Computed properties of Zr6SeS3 (Amm2)

Zr6SeS3 was built from Zr3Se2 (I4/mmm; itself a constructed crystal) by replacing 75% of the Se by S in an ordered pattern.

r2SCAN+D3(BJ): meta-GGA DFT, gave the structure
HSE06+D3(BJ): hybrid DFT, relaxed for itself
rVV10: plane-wave DFT, relaxed for itself

Computing times, on virtual CPUs of a shared Intel Xeon server
Method | k-points | One run
r2SCAN+D3(BJ) | 7×7×7 | 3.2 min on 2 CPUs
rVV10 | 7×7×7 | 5.4 min on 1 CPU
r2SCAN+rVV10 | 7×7×7 | 2.6 min on 2 CPUs
HSE06+D3(BJ) | 7×7×7 | 4.1 min on 8 CPUs
One run is the wall time to compute the 10-atom cell from scratch, at fixed geometry with those k-points, plus any analysis of its bands, orbitals and charges, which differs between methods.

The formation energy's elemental references include the S8 molecule. HSE06+D3(BJ): In tests on layered crystals, this functional made a layer's own lattice about 1% too small, and put the layers about 3% too close.

The crystal is orthorhombic (Amm2). Its primitive cell in POSCAR format:
Zr6SeS3
1.0
3.5665 3.5665 0
3.5666 -3.5666 0
-1.7832 -1.7832 -7.7404
S Se Zr
3 1 6
Direct
0.8265 0 0.653
0.3263 0.5 0.6527
0.673 0.5 0.346
0.1827 0 0.3653
0.9993 0 0.9986
0.4992 0.5 0.9984
0.6225 0 0.245
0.1227 0.5 0.2454
0.8728 0.5 0.7455
0.3751 0 0.7501

Property | r2SCAN+D3(BJ) | HSE06+D3(BJ) | rVV10
Formation energy (eV/atom) | −1.436 | −1.498 | −1.229
Volume per atom (Å³) | 19.69 | 18.66 | 20.61
Bulk modulus (GPa) | n/a | n/a | 82
Shear modulus (GPa) | n/a | n/a | 53
Debye temperature from elasticity (K) | n/a | n/a | 364

It has no band gap in r2SCAN+D3(BJ). It has none in HSE06+D3(BJ) either.

At 0 K, r2SCAN+D3(BJ) finds no imaginary vibration at the zone centre. Its r2SCAN+D3(BJ) energy of mixing from Zr3Se2 and Zr3S2 in the I4/mmm structure is +13 meV/atom.